Relaxed surfaces of MgZr2N3 (Pnma)

Miller indices refer to the conventional cell with roughly a = 6.4 Å, b = 4.6 Å, c = 9.6 Å. A slab's termination, or an adsorbate's site, needn't be the most stable one. Unless it was free, the lattice is the bulk crystal's, which may come from another functional.

A (103) slab (16 Mg, 48 N and 32 Zr atoms), relaxed in r2SCAN with the first 42 atoms held:
96
Lattice="4.5254 0 0 0 21.462 0 0 0 27.8781" pbc="T T F"
N 3.394 4.633 11.783
Zr 1.131 4.655 11.758
Mg 1.131 11.769 11.801
N 3.394 11.842 11.782
Zr 1.131 18.977 11.804
N 3.394 18.97 11.792
N 1.131 2.492 12.512
Zr 3.394 2.485 12.499
N 1.131 9.621 12.521
Mg 3.394 9.693 12.503
N 1.131 16.829 12.521
Zr 3.394 16.807 12.546
Mg 1.131 0.343 13.192
N 3.394 7.494 13.218
Zr 1.131 14.686 13.233
N 3.394 14.672 13.236
N 3.394 0.372 13.262
Zr 1.131 7.487 13.25
N 1.131 5.355 13.901
N 1.131 12.516 13.927
Zr 3.394 12.502 13.93
N 1.131 19.695 13.945
Zr 3.394 19.702 13.913
Mg 3.394 5.383 13.971
Zr 1.131 10.381 14.617
N 3.394 10.36 14.642
N 3.394 17.568 14.641
Zr 1.131 3.241 14.663
N 3.394 3.235 14.651
Mg 1.131 17.496 14.66
N 1.131 1.094 15.38
Zr 3.394 1.072 15.405
N 1.131 8.219 15.371
Zr 3.394 8.212 15.358
N 1.131 15.347 15.38
Mg 3.394 15.42 15.362
Mg 1.131 6.07 16.051
N 3.394 6.099 16.121
Zr 1.131 13.213 16.109
N 3.394 13.22 16.077
Zr 1.131 20.413 16.092
N 3.394 20.399 16.095
N 3.394 17.385 7.62
Zr 1.131 17.224 7.688
N 1.131 15.298 8.239
Mg 3.394 15.28 8.304
N 3.394 13.19 8.929
Zr 1.131 13.245 9.063
N 1.131 18.053 9.581
N 1.131 11.088 9.672
Zr 3.394 18.023 9.689
N 1.131 3.701 9.798
Mg 3.394 3.664 9.766
Zr 3.394 11.133 9.816
N 3.394 8.95 10.378
Mg 1.131 16.036 10.413
N 3.394 16.084 10.406
Zr 1.131 1.681 10.467
N 3.394 1.699 10.46
Zr 1.131 8.998 10.525
N 1.131 6.837 11.082
N 1.131 13.946 11.07
Zr 3.394 13.999 11.098
N 1.131 21.076 11.129
Zr 3.394 6.865 11.208
Mg 3.394 21.156 11.22
Zr 3.394 18.173 16.625
Zr 3.394 4.027 16.718
N 1.131 11.095 16.738
N 1.131 3.975 16.824
Mg 3.394 11.123 16.787
N 1.131 18.191 16.756
Zr 1.131 16.082 17.347
Mg 1.131 1.795 17.441
N 3.394 1.877 17.511
Zr 1.131 9.003 17.459
N 3.394 16.109 17.494
N 3.394 9.018 17.561
Zr 3.394 13.877 18.131
N 1.131 14.018 18.206
N 1.131 21.206 18.215
Mg 3.394 21.256 18.185
N 1.131 6.819 18.347
Zr 3.394 6.783 18.468
Zr 1.131 4.591 18.829
Mg 1.131 11.845 18.846
N 3.394 11.918 18.921
N 3.394 4.645 18.968
Zr 3.394 2.488 19.49
Zr 3.394 9.825 19.549
N 1.131 2.47 19.62
N 1.131 9.823 19.557
Zr 1.131 0.424 20.087
N 3.394 0.437 20.269
N 3.394 7.821 20.297
Mg 1.131 7.879 20.29

A (001) slab (8 Mg, 24 N and 16 Zr atoms), relaxed in r2SCAN:
48
Lattice="4.5254 0 0 0 6.4007 0 0 0 34.1662" pbc="T T F"
N 3.394 0.797 7.608
Zr 1.131 0.693 7.755
N 1.131 2.277 9.097
N 1.131 5.65 9.116
Zr 3.394 2.256 9.209
Mg 3.394 5.698 9.187
Zr 1.131 4.001 10.618
N 3.394 4.042 10.593
N 3.394 0.851 10.727
Mg 1.131 0.776 10.763
N 1.131 2.429 12.286
Zr 3.394 2.445 12.343
N 1.131 5.625 12.286
Zr 3.394 5.585 12.263
Zr 1.131 0.843 13.893
N 3.394 0.815 13.902
Mg 1.131 3.992 13.898
N 3.394 4.033 13.869
N 1.131 2.376 15.511
Mg 3.394 2.438 15.468
N 1.131 5.603 15.471
Zr 3.394 5.595 15.488
Zr 1.131 3.998 17.046
Zr 1.131 0.797 17.12
N 3.394 0.792 17.092
N 3.394 3.992 17.074
N 1.131 2.403 18.695
Zr 3.394 2.395 18.678
N 1.131 5.577 18.655
Mg 3.394 5.638 18.698
Mg 1.131 0.791 20.268
N 3.394 0.833 20.297
Zr 1.131 4.044 20.273
N 3.394 4.015 20.264
Zr 3.394 5.646 21.824
N 1.131 2.424 21.88
Zr 3.394 2.385 21.903
N 1.131 5.629 21.88
Mg 1.131 3.976 23.403
N 3.394 4.052 23.439
Zr 1.131 0.801 23.548
N 3.394 0.842 23.573
Mg 3.394 2.497 24.98
Zr 3.394 5.456 24.957
N 1.131 2.45 25.05
N 1.131 5.477 25.069
Zr 1.131 3.893 26.411
N 3.394 3.998 26.558
